Relaxed structures: Pnma Cr3C(010) on P63/mcm Ti5Si3(10-10)

5 cells of Cr3C(010) on 3 of Ti5Si3(10-10), with [100] along [0001]; the film is strained by −0.1% and −1.6% in the plane and +0.8% along its normal. The learned potential PET-MAD placed the film on the substrate, for up to three pairs of terminations. DFT then relaxed up to 6 Å on each side of the interface, with the rest of the substrate held and the rest of the film rigid, and the same atoms of each slab alone.

The interface (C40Cr120Si36Ti60), relaxed in r2SCAN+rVV10:
256
Lattice="5.1035 0 0 0 22.3199 0 0 0 38.4" pbc="T T F"
Si 1.276 2.251 6.842
Si 3.826 5.204 6.841
Si 1.276 9.691 6.842
Si 3.826 12.644 6.841
Si 1.276 17.131 6.842
Si 3.826 20.084 6.841
Ti 0 0.006 7.21
Ti 2.55 0.009 7.213
Ti 0 7.446 7.21
Ti 2.55 7.449 7.213
Ti 0 14.886 7.21
Ti 2.55 14.889 7.213
Ti 3.833 2.777 7.7
Ti 1.278 4.681 7.684
Ti 3.833 10.217 7.7
Ti 1.278 12.121 7.684
Ti 3.833 17.657 7.7
Ti 1.278 19.561 7.684
Si 3.83 0.818 9.345
Si 1.274 6.625 9.343
Si 3.83 8.258 9.345
Si 1.274 14.065 9.343
Si 3.83 15.698 9.345
Si 1.274 21.505 9.343
Ti 1.277 1.898 9.38
Ti 3.825 5.544 9.38
Ti 1.277 9.338 9.38
Ti 3.825 12.984 9.38
Ti 1.277 16.778 9.38
Ti 3.825 20.424 9.38
Ti 3.826 2.793 10.96
Ti 1.274 4.647 10.957
Ti 3.826 10.233 10.96
Ti 1.274 12.087 10.957
Ti 3.826 17.673 10.96
Ti 1.274 19.527 10.957
Ti 0.001 0 11.487
Ti 2.552 0.001 11.486
Ti 0.001 7.44 11.487
Ti 2.552 7.441 11.486
Ti 0.001 14.88 11.487
Ti 2.552 14.881 11.486
Si 1.276 2.261 11.868
Si 3.828 5.179 11.868
Si 1.276 9.701 11.868
Si 3.828 12.619 11.868
Si 1.276 17.141 11.868
Si 3.828 20.059 11.868
Si 3.828 1.459 13.258
Si 1.276 5.981 13.258
Si 3.828 8.899 13.258
Si 1.276 13.421 13.258
Si 3.828 16.339 13.258
Si 1.276 20.861 13.258
Ti 2.572 11.165 13.634
Ti 0.02 18.595 13.634
Ti 2.515 3.71 13.673
Ti 5.066 3.73 13.672
Ti 0.021 11.153 13.672
Ti 2.573 18.606 13.672
Ti 3.821 6.534 14.15
Ti 1.27 0.906 14.15
Ti 1.288 8.379 14.161
Ti 3.828 13.944 14.156
Ti 1.277 15.815 14.156
Ti 3.84 21.381 14.162
Ti 3.926 9.266 15.742
Ti 1.375 20.492 15.742
Ti 3.742 1.808 15.816
Si 1.17 2.817 15.775
Si 3.722 4.623 15.775
Ti 1.19 5.633 15.817
Si 1.397 10.353 15.803
Si 3.809 11.958 15.79
Ti 1.287 13.048 15.752
Ti 3.837 16.711 15.753
Si 1.256 17.801 15.79
Si 3.949 19.406 15.802
Ti 1.4 8.393 17.503
Ti 3.951 13.829 17.522
Ti 1.396 15.929 17.521
Ti 3.951 21.366 17.502
Ti 1.157 1.022 17.784
Ti 2.421 3.605 17.773
Ti 4.972 3.833 17.773
Ti 3.709 6.416 17.786
Ti 0.076 11.213 17.888
Ti 2.627 18.546 17.885
Ti 2.626 11.117 18.03
Ti 0.072 18.641 18.031
Si 4.009 8.929 18.192
Si 1.442 13.531 18.212
Si 3.99 16.226 18.215
Si 1.456 20.829 18.192
Si 3.721 1.502 18.404
Si 1.17 5.937 18.404
Cr 0.037 2.979 19.901
Cr 2.589 4.459 19.901
Cr 0.002 7.629 19.897
Cr 2.481 8.787 19.944
Cr 3.2 12.812 19.899
Cr 0.652 16.942 19.896
Cr 5.031 20.97 19.944
Cr 2.555 22.128 19.895
Cr 0.523 12.382 19.976
Cr 3.071 17.383 19.974
Cr 4.801 14.77 20.072
Cr 2.25 14.985 20.069
Cr 4.659 10.082 20.438
Cr 2.109 19.675 20.436
Cr 2.23 2.004 20.463
Cr 4.781 5.432 20.463
Cr 4.771 0.909 20.555
Cr 2.22 6.527 20.557
Cr 2.128 10.898 20.68
Cr 4.681 18.859 20.679
C 3.285 14.221 21.633
C 0.734 15.539 21.635
C 3.165 0.701 21.837
C 0.655 2.258 21.845
Cr 3.964 3.306 21.849
Cr 1.413 4.13 21.848
C 3.206 5.175 21.847
C 0.613 6.735 21.838
Cr 3.946 7.767 21.855
Cr 1.339 8.614 21.87
C 3.141 9.594 21.87
C 0.573 11.348 21.891
Cr 3.962 12.323 21.904
Cr 1.411 13.267 21.854
Cr 3.964 16.497 21.855
Cr 1.412 17.438 21.901
C 3.127 18.413 21.892
C 0.59 20.161 21.869
Cr 3.889 21.143 21.872
Cr 1.394 21.991 21.852
Cr 4.743 14.491 23.047
Cr 2.193 15.269 23.048
Cr 4.722 1.072 23.092
Cr 2.178 1.895 23.088
Cr 4.729 5.541 23.089
Cr 2.172 6.366 23.092
Cr 4.704 10.032 23.066
Cr 2.156 10.865 23.093
Cr 4.707 18.891 23.096
Cr 2.154 19.728 23.066
Cr 0.358 3.305 23.884
Cr 2.9 4.136 23.884
Cr 0.343 7.77 23.89
Cr 2.884 8.625 23.877
Cr 0.369 12.251 23.893
Cr 2.897 13.092 23.924
Cr 0.355 16.669 23.92
Cr 2.908 17.512 23.894
Cr 0.34 21.136 23.875
Cr 2.887 21.991 23.891
C 4.44 0.035 25.143
Cr 1.091 1.074 25.141
Cr 3.673 1.922 25.143
C 1.914 2.898 25.145
C 4.44 4.499 25.143
Cr 1.091 5.538 25.141
Cr 3.673 6.386 25.143
C 1.914 7.362 25.145
C 4.44 8.963 25.143
Cr 1.091 10.002 25.141
Cr 3.673 10.85 25.143
C 1.914 11.826 25.145
C 4.44 13.427 25.143
Cr 1.091 14.466 25.141
Cr 3.673 15.314 25.143
C 1.914 16.29 25.145
C 4.44 17.891 25.143
Cr 1.091 18.93 25.141
Cr 3.673 19.778 25.143
C 1.914 20.754 25.145
Cr 0.366 3.29 26.422
Cr 2.887 4.145 26.425
Cr 0.366 7.755 26.422
Cr 2.887 8.609 26.425
Cr 0.366 12.219 26.422
Cr 2.887 13.073 26.425
Cr 0.366 16.682 26.422
Cr 2.887 17.537 26.425
Cr 0.366 21.146 26.422
Cr 2.887 22.001 26.425
Cr 4.74 1.016 27.172
Cr 2.151 1.868 27.17
Cr 4.74 5.48 27.172
Cr 2.151 6.332 27.17
Cr 4.74 9.944 27.172
Cr 2.151 10.796 27.17
Cr 4.74 14.408 27.172
Cr 2.151 15.26 27.17
Cr 4.74 18.872 27.172
Cr 2.151 19.724 27.17
C 3.166 0.633 28.438
C 0.608 2.275 28.446
C 3.166 5.097 28.438
C 0.608 6.739 28.446
C 3.166 9.561 28.438
C 0.608 11.203 28.446
C 3.166 14.025 28.438
C 0.608 15.667 28.446
C 3.166 18.489 28.438
C 0.608 20.131 28.446
Cr 3.964 3.269 28.468
Cr 1.42 4.093 28.483
Cr 3.964 7.733 28.468
Cr 1.42 8.556 28.483
Cr 3.964 12.197 28.468
Cr 1.42 13.02 28.483
Cr 3.964 16.661 28.468
Cr 1.42 17.484 28.483
Cr 3.964 21.125 28.468
Cr 1.42 21.948 28.483
Cr 4.721 1.033 29.684
Cr 2.167 1.862 29.687
Cr 4.721 5.497 29.684
Cr 2.167 6.326 29.687
Cr 4.721 9.961 29.684
Cr 2.167 10.79 29.687
Cr 4.721 14.425 29.684
Cr 2.167 15.254 29.687
Cr 4.721 18.889 29.684
Cr 2.167 19.718 29.687
Cr 0.321 3.243 30.576
Cr 2.877 4.118 30.573
Cr 0.321 7.707 30.576
Cr 2.877 8.582 30.573
Cr 0.321 12.171 30.576
Cr 2.877 13.046 30.573
Cr 0.321 16.635 30.576
Cr 2.877 17.51 30.573
Cr 0.321 21.099 30.576
Cr 2.877 21.974 30.573
C 4.49 0.145 31.567
Cr 1.178 0.974 31.61
Cr 3.727 1.924 31.61
C 1.938 2.753 31.566
C 4.49 4.609 31.567
Cr 1.178 5.437 31.61
Cr 3.727 6.388 31.61
C 1.938 7.217 31.566
C 4.49 9.073 31.567
Cr 1.178 9.901 31.61
Cr 3.727 10.852 31.61
C 1.938 11.681 31.566
C 4.49 13.537 31.567
Cr 1.178 14.365 31.61
Cr 3.727 15.316 31.61
C 1.938 16.145 31.566
C 4.49 18.001 31.567
Cr 1.178 18.829 31.61
Cr 3.727 19.78 31.61
C 1.938 20.609 31.566
